Relaxed surfaces of HfScN2 (I41/amd)

Miller indices refer to the conventional cell with roughly a = 4.5 Å, c = 9.0 Å. A slab's termination, or an adsorbate's site, needn't be the most stable one. Unless it was free, the lattice is the bulk crystal's, which may come from another functional.

A (100) slab (8 Hf, 16 N and 8 Sc atoms), relaxed in r2SCAN:
32
Lattice="4.5001 0 0 0 9.028 0 0 0 21.7501" pbc="T T F"
N 2.25 0.028 7.468
N 0 2.229 7.468
N 2.25 4.481 7.52
N 0 6.804 7.52
Hf 2.25 2.271 7.616
Sc 0 4.529 7.563
Sc 2.25 6.756 7.563
Hf 0 9.014 7.616
N 2.25 2.261 9.684
N 0 4.522 9.703
N 2.25 6.763 9.703
N 0 9.024 9.684
Sc 0 2.27 9.789
Hf 2.25 4.524 9.796
Hf 0 6.761 9.796
Sc 2.25 9.015 9.789
Hf 0 0.01 11.954
N 2.25 0.008 12.047
N 0 2.249 12.047
Hf 2.25 2.247 11.954
Sc 0 4.501 11.961
Sc 2.25 6.784 11.961
N 2.25 4.51 12.066
N 0 6.775 12.066
Hf 2.25 4.5 14.134
Hf 0 6.785 14.134
Sc 2.25 0.015 14.187
Sc 0 2.242 14.187
N 2.25 2.29 14.23
N 0 8.995 14.23
N 0 4.542 14.282
N 2.25 6.743 14.282

A (100) slab with H added as an adsorbate (1 H, 16 Hf, 32 N and 16 Sc atoms), relaxed in r2SCAN with the first 32 atoms held:
65
Lattice="9.0002 0 0 0 9.028 0 0 0 21.7501" pbc="T T F"
N 2.25 0.028 6.218
N 6.75 0.028 6.218
N 0 2.229 6.218
N 4.5 2.229 6.218
Sc 0 4.529 6.313
N 2.25 4.481 6.27
Sc 4.5 4.529 6.313
N 6.75 4.481 6.27
N 0 6.804 6.27
Sc 2.25 6.756 6.313
N 4.5 6.804 6.27
Sc 6.75 6.756 6.313
Hf 2.25 2.271 6.366
Hf 6.75 2.271 6.366
Hf 0 9.014 6.366
Hf 4.5 9.014 6.366
N 2.25 2.261 8.434
N 6.75 2.261 8.434
N 0 9.024 8.434
N 4.5 9.024 8.434
Sc 0 2.27 8.539
Sc 4.5 2.27 8.539
N 0 4.522 8.453
Hf 2.25 4.524 8.546
N 4.5 4.522 8.453
Hf 6.75 4.524 8.546
Hf 0 6.761 8.546
N 2.25 6.763 8.453
Hf 4.5 6.761 8.546
N 6.75 6.763 8.453
Sc 2.25 9.015 8.539
Sc 6.75 9.015 8.539
Hf 0.005 0.012 10.719
Hf 4.495 0.012 10.719
Hf 6.75 2.245 10.717
Hf 2.25 2.273 10.741
Sc 0.031 4.497 10.735
Sc 4.469 4.498 10.735
Sc 2.25 6.75 10.732
Sc 6.75 6.783 10.724
N 2.25 0.01 10.796
N 6.75 0.005 10.797
N 0.002 2.25 10.802
N 4.498 2.25 10.802
N 2.25 4.497 10.791
N 6.75 4.509 10.81
N 0.002 6.772 10.815
N 4.498 6.772 10.815
Sc 2.25 0.006 12.936
Sc 6.75 0.01 12.942
N 2.25 2.276 12.947
Hf 6.75 4.501 12.878
Hf 0.006 6.775 12.892
Hf 4.494 6.775 12.892
Sc 0 2.246 12.956
Sc 4.5 2.246 12.956
N 6.75 2.288 12.971
N 4.516 4.543 13.009
N 8.983 4.542 13.01
N 6.75 6.742 13.02
N 2.25 6.751 13.002
N 0.001 8.994 12.971
N 4.498 8.994 12.971
Hf 2.249 4.494 13.134
H 2.251 4.459 15.044

A (100) slab with H added as an adsorbate (1 H, 16 Hf, 32 N and 16 Sc atoms), relaxed in r2SCAN with the first 32 atoms held:
65
Lattice="9.0002 0 0 0 9.028 0 0 0 21.7501" pbc="T T F"
N 2.25 0.028 6.218
N 6.75 0.028 6.218
N 0 2.229 6.218
N 4.5 2.229 6.218
Sc 0 4.529 6.313
N 2.25 4.481 6.27
Sc 4.5 4.529 6.313
N 6.75 4.481 6.27
N 0 6.804 6.27
Sc 2.25 6.756 6.313
N 4.5 6.804 6.27
Sc 6.75 6.756 6.313
Hf 2.25 2.271 6.366
Hf 6.75 2.271 6.366
Hf 0 9.014 6.366
Hf 4.5 9.014 6.366
N 2.25 2.261 8.434
N 6.75 2.261 8.434
N 0 9.024 8.434
N 4.5 9.024 8.434
Sc 0 2.27 8.539
Sc 4.5 2.27 8.539
N 0 4.522 8.453
Hf 2.25 4.524 8.546
N 4.5 4.522 8.453
Hf 6.75 4.524 8.546
Hf 0 6.761 8.546
N 2.25 6.763 8.453
Hf 4.5 6.761 8.546
N 6.75 6.763 8.453
Sc 2.25 9.015 8.539
Sc 6.75 9.015 8.539
Hf 0 0.038 10.735
Hf 4.5 0.018 10.72
Hf 2.225 2.244 10.731
Hf 6.775 2.244 10.731
Sc 0 4.473 10.728
Sc 4.5 4.493 10.725
Sc 2.248 6.788 10.724
Sc 6.752 6.788 10.724
N 2.25 0.009 10.805
N 6.751 0.009 10.805
N 0 2.245 10.788
N 4.5 2.25 10.796
N 2.249 4.509 10.818
N 6.751 4.509 10.818
N 0 6.779 10.811
N 4.5 6.775 10.815
Sc 4.5 2.245 12.943
N 2.268 2.295 12.945
N 6.732 2.295 12.945
Hf 2.244 4.496 12.896
Hf 6.757 4.496 12.896
Hf 0 6.781 12.883
Hf 4.5 6.784 12.888
N 0 8.971 12.942
Sc 2.246 0.019 12.961
Sc 6.754 0.019 12.961
N 4.5 4.543 13.023
N 0 4.558 13.005
N 2.251 6.743 13.022
N 6.75 6.743 13.022
N 4.5 8.996 12.973
Sc 0 2.239 13.208
H 0 2.162 15.112

A (100) slab with S added as an adsorbate (16 Hf, 32 N, 1 S and 16 Sc atoms), relaxed in r2SCAN with the first 32 atoms held:
65
Lattice="9.0002 0 0 0 9.028 0 0 0 21.7501" pbc="T T F"
N 2.25 0.028 6.218
N 6.75 0.028 6.218
N 0 2.229 6.218
N 4.5 2.229 6.218
Sc 0 4.529 6.313
N 2.25 4.481 6.27
Sc 4.5 4.529 6.313
N 6.75 4.481 6.27
N 0 6.804 6.27
Sc 2.25 6.756 6.313
N 4.5 6.804 6.27
Sc 6.75 6.756 6.313
Hf 2.25 2.271 6.366
Hf 6.75 2.271 6.366
Hf 0 9.014 6.366
Hf 4.5 9.014 6.366
N 2.25 2.261 8.434
N 6.75 2.261 8.434
N 0 9.024 8.434
N 4.5 9.024 8.434
Sc 0 2.27 8.539
Sc 4.5 2.27 8.539
N 0 4.522 8.453
Hf 2.25 4.524 8.546
N 4.5 4.522 8.453
Hf 6.75 4.524 8.546
Hf 0 6.761 8.546
N 2.25 6.763 8.453
Hf 4.5 6.761 8.546
N 6.75 6.763 8.453
Sc 2.25 9.015 8.539
Sc 6.75 9.015 8.539
Hf 4.502 0.02 10.723
Hf 6.748 2.237 10.723
Hf 2.242 2.28 10.747
Sc 0.014 4.518 10.739
Sc 4.465 4.503 10.739
Sc 2.236 6.767 10.739
Sc 6.785 6.782 10.739
Hf 0.008 9.005 10.747
N 2.256 0.026 10.79
N 6.759 0 10.804
N 8.994 2.231 10.79
N 4.491 2.257 10.804
N 2.244 4.504 10.837
N 6.735 4.502 10.797
N 0.006 6.781 10.837
N 4.516 6.783 10.797
N 8.904 4.451 12.849
N 2.346 6.834 12.849
Sc 2.263 0.001 12.946
Sc 8.987 2.256 12.946
Hf 6.76 4.498 12.877
Hf 4.49 6.787 12.877
N 2.24 2.318 12.979
Sc 4.489 2.262 12.961
N 6.739 2.28 12.959
N 4.476 4.554 13.037
N 6.774 6.731 13.037
N 0.01 8.967 12.979
N 4.511 9.005 12.959
Sc 6.761 9.023 12.961
Hf 2.204 4.546 13.135
Hf 0.046 6.739 13.135
S 1.125 5.643 15.193

A (100) slab with S added as an adsorbate (16 Hf, 32 N, 1 S and 16 Sc atoms), relaxed in r2SCAN with the first 32 atoms held:
65
Lattice="9.0002 0 0 0 9.028 0 0 0 21.7501" pbc="T T F"
N 2.25 0.028 6.218
N 6.75 0.028 6.218
N 0 2.229 6.218
N 4.5 2.229 6.218
Sc 0 4.529 6.313
N 2.25 4.481 6.27
Sc 4.5 4.529 6.313
N 6.75 4.481 6.27
N 0 6.804 6.27
Sc 2.25 6.756 6.313
N 4.5 6.804 6.27
Sc 6.75 6.756 6.313
Hf 2.25 2.271 6.366
Hf 6.75 2.271 6.366
Hf 0 9.014 6.366
Hf 4.5 9.014 6.366
N 2.25 2.261 8.434
N 6.75 2.261 8.434
N 0 9.024 8.434
N 4.5 9.024 8.434
Sc 0 2.27 8.539
Sc 4.5 2.27 8.539
N 0 4.522 8.453
Hf 2.25 4.524 8.546
N 4.5 4.522 8.453
Hf 6.75 4.524 8.546
Hf 0 6.761 8.546
N 2.25 6.763 8.453
Hf 4.5 6.761 8.546
N 6.75 6.763 8.453
Sc 2.25 9.015 8.539
Sc 6.75 9.015 8.539
Hf 4.5 0.013 10.728
Hf 2.241 2.245 10.732
Hf 6.759 2.245 10.732
Sc 0 4.544 10.743
Sc 4.5 4.505 10.732
N 0 6.801 10.739
N 2.246 0.007 10.812
N 6.754 0.007 10.812
N 0 2.248 10.797
N 4.5 2.251 10.799
N 2.245 4.515 10.818
N 6.755 4.515 10.818
Sc 2.211 6.79 10.751
N 4.5 6.779 10.808
Sc 6.79 6.79 10.751
Hf 0 9.006 10.769
N 0 0.003 12.919
Hf 2.234 4.522 12.905
Hf 6.767 4.522 12.905
Hf 4.5 6.783 12.89
Sc 2.244 0.005 12.985
Sc 6.757 0.005 12.985
Sc 0 2.255 12.958
N 2.249 2.296 12.968
Sc 4.5 2.253 12.955
N 6.751 2.296 12.968
N 0 4.53 12.983
N 4.5 4.546 13.013
N 2.285 6.739 12.986
N 6.715 6.739 12.986
N 4.5 8.997 12.968
Hf 0 6.804 13.379
S 0 6.924 15.657

A (100) slab with S added as an adsorbate (16 Hf, 32 N, 1 S and 16 Sc atoms), relaxed in r2SCAN with the first 32 atoms held:
65
Lattice="9.0002 0 0 0 9.028 0 0 0 21.7501" pbc="T T F"
N 2.25 0.028 6.218
N 6.75 0.028 6.218
N 0 2.229 6.218
N 4.5 2.229 6.218
Sc 0 4.529 6.313
N 2.25 4.481 6.27
Sc 4.5 4.529 6.313
N 6.75 4.481 6.27
N 0 6.804 6.27
Sc 2.25 6.756 6.313
N 4.5 6.804 6.27
Sc 6.75 6.756 6.313
Hf 2.25 2.271 6.366
Hf 6.75 2.271 6.366
Hf 0 9.014 6.366
Hf 4.5 9.014 6.366
N 2.25 2.261 8.434
N 6.75 2.261 8.434
N 0 9.024 8.434
N 4.5 9.024 8.434
Sc 0 2.27 8.539
Sc 4.5 2.27 8.539
N 0 4.522 8.453
Hf 2.25 4.524 8.546
N 4.5 4.522 8.453
Hf 6.75 4.524 8.546
Hf 0 6.761 8.546
N 2.25 6.763 8.453
Hf 4.5 6.761 8.546
N 6.75 6.763 8.453
Sc 2.25 9.015 8.539
Sc 6.75 9.015 8.539
Hf 0.002 0.012 10.727
Hf 4.49 0.035 10.741
Hf 6.727 2.245 10.736
Sc 0.039 4.491 10.744
Sc 4.475 4.486 10.743
Sc 2.253 6.742 10.74
Sc 6.752 6.787 10.729
N 6.743 0.013 10.803
N 4.495 2.249 10.826
N 8.991 2.243 10.798
Hf 2.26 2.265 10.755
N 2.253 4.489 10.8
N 6.763 4.51 10.802
N 0.007 6.768 10.817
N 4.502 6.787 10.809
N 2.244 9.027 10.791
N 2.19 2.202 12.843
Sc 2.246 0.005 12.949
Hf 6.749 4.503 12.881
N 4.584 4.597 12.887
Hf 0.012 6.767 12.899
Hf 4.502 6.768 12.892
Sc 6.735 0.022 12.96
Sc 0.004 2.235 12.964
N 6.734 2.297 12.979
N 0.007 4.54 13.038
N 2.253 6.725 13.025
N 6.757 6.748 13.011
N 4.491 9 12.98
N 8.993 8.983 12.966
Sc 4.437 2.304 13.17
Hf 2.279 4.458 13.226
S 3.117 3.621 15.304

A (001) slab (4 Hf, 8 N and 4 Sc atoms), relaxed in r2SCAN:
16
Lattice="4.5001 0 0 0 4.5001 0 0 0 21.7972" pbc="T T F"
N 2.25 0 7.522
N 0 2.25 7.496
Sc 0 0 7.594
Hf 2.25 2.25 7.617
N 0 0 9.735
N 2.25 2.25 9.699
Hf 2.25 0 9.81
Sc 0 2.25 9.817
Hf 0 0 11.987
Sc 2.25 2.25 11.98
N 2.25 0 12.062
N 0 2.25 12.098
Sc 2.25 0 14.203
Hf 0 2.25 14.18
N 0 0 14.275
N 2.25 2.25 14.301

A (001) slab with H added as an adsorbate (1 H, 8 Hf, 16 N and 8 Sc atoms), relaxed in r2SCAN with the first 16 atoms held:
33
Lattice="4.5001 4.5001 0 -4.5001 4.5001 0 0 0 21.7972" pbc="T T F"
N 0 2.25 6.246
N 0 6.75 6.246
Sc 0 0 6.344
N -2.25 4.5 6.272
Sc 0 4.5 6.344
N 2.25 4.5 6.272
Hf -2.25 2.25 6.367
Hf 2.25 2.25 6.367
N -2.25 2.25 8.449
N 2.25 2.25 8.449
N 0 0 8.485
N 0 4.5 8.485
Sc 0 2.25 8.567
Hf -2.25 4.5 8.56
Hf 2.25 4.5 8.56
Sc 0 6.75 8.567
Hf 0 0.041 10.759
N 0 2.25 10.823
Sc -2.23 2.25 10.762
Sc 2.23 2.25 10.762
N -2.25 4.5 10.82
Hf 0 4.459 10.759
N 2.25 4.5 10.82
N 0 6.75 10.846
Hf 0 6.751 12.923
Sc -2.25 4.5 12.986
N 0.001 4.513 12.994
Sc 2.25 4.501 12.986
N -2.231 6.75 13.021
N 2.232 6.75 13.021
N 0.001 8.988 12.994
Hf -0.002 2.251 13.177
H 0.004 2.248 15.066

A (001) slab with S added as an adsorbate (8 Hf, 16 N, 1 S and 8 Sc atoms), relaxed in r2SCAN with the first 16 atoms held:
33
Lattice="4.5001 4.5001 0 -4.5001 4.5001 0 0 0 21.7972" pbc="T T F"
N 0 2.25 6.246
N 0 6.75 6.246
Sc 0 0 6.344
N -2.25 4.5 6.272
Sc 0 4.5 6.344
N 2.25 4.5 6.272
Hf -2.25 2.25 6.367
Hf 2.25 2.25 6.367
N -2.25 2.25 8.449
N 2.25 2.25 8.449
N 0 0 8.485
N 0 4.5 8.485
Sc 0 2.25 8.567
Hf -2.25 4.5 8.56
Hf 2.25 4.5 8.56
Sc 0 6.75 8.567
Hf 0.001 0.051 10.784
Sc -2.227 2.25 10.793
N 0 2.25 10.78
Sc 2.228 2.25 10.793
Hf 0.001 4.449 10.784
N -2.249 4.5 10.83
N 2.251 4.5 10.83
N 0.001 6.75 10.843
Hf 0 6.75 12.948
Sc -2.249 4.501 13.046
N 0.001 4.536 12.964
Sc 2.251 4.499 13.046
N -2.2 6.75 12.996
N 2.204 6.75 12.998
N 0.001 8.964 12.964
Hf 0.001 2.25 13.385
S 0.011 2.25 15.641

A (001) slab with S added as an adsorbate (8 Hf, 16 N, 1 S and 8 Sc atoms), relaxed in r2SCAN with the first 16 atoms held:
33
Lattice="4.5001 4.5001 0 -4.5001 4.5001 0 0 0 21.7972" pbc="T T F"
N 0 2.25 6.246
N 0 6.75 6.246
Sc 0 0 6.344
N -2.25 4.5 6.272
Sc 0 4.5 6.344
N 2.25 4.5 6.272
Hf -2.25 2.25 6.367
Hf 2.25 2.25 6.367
N -2.25 2.25 8.449
N 2.25 2.25 8.449
N 0 0 8.485
N 0 4.5 8.485
Sc 0 2.25 8.567
Hf -2.25 4.5 8.56
Hf 2.25 4.5 8.56
Sc 0 6.75 8.567
Hf 0.019 0.041 10.776
Sc 2.236 2.244 10.783
Sc -2.231 2.266 10.796
N -2.254 4.504 10.821
Hf -0.026 4.461 10.787
N 2.243 4.509 10.809
N 0.012 6.74 10.83
N -0.004 2.253 10.85
N -2.153 6.8 12.901
Hf -0.003 6.755 12.931
N -0.047 8.914 12.876
N -0.021 4.5 13.028
Sc 2.262 4.48 13
N -2.257 2.265 13.073
Hf -0.021 2.255 13.256
Sc -2.331 4.589 13.272
S 0.832 1.361 15.29

A (001) slab (8 Hf, 16 N and 8 Sc atoms), relaxed in r2SCAN with the first 16 atoms held:
32
Lattice="4.5001 4.5001 0 -4.5001 4.5001 0 0 0 21.7972" pbc="T T F"
N 0 2.25 6.246
N 0 6.75 6.246
Sc 0 0 6.344
N -2.25 4.5 6.272
Sc 0 4.5 6.344
N 2.25 4.5 6.272
Hf -2.25 2.25 6.367
Hf 2.25 2.25 6.367
N -2.25 2.25 8.449
N 2.25 2.25 8.449
N 0 0 8.485
N 0 4.5 8.485
Sc 0 2.25 8.567
Hf -2.25 4.5 8.56
Hf 2.25 4.5 8.56
Sc 0 6.75 8.567
Hf 0 0 10.744
Sc -2.25 2.25 10.736
Sc 2.25 2.25 10.736
Hf 0 4.5 10.744
N -2.25 4.5 10.815
N 2.25 4.5 10.815
N 0 2.25 10.85
N 0 6.75 10.85
Hf 0 2.25 12.932
Hf 0 6.75 12.932
N 0 0 13.028
Sc -2.25 4.501 12.956
N 0 4.5 13.028
Sc 2.25 4.5 12.956
N -2.25 2.25 13.051
N 2.25 2.25 13.05
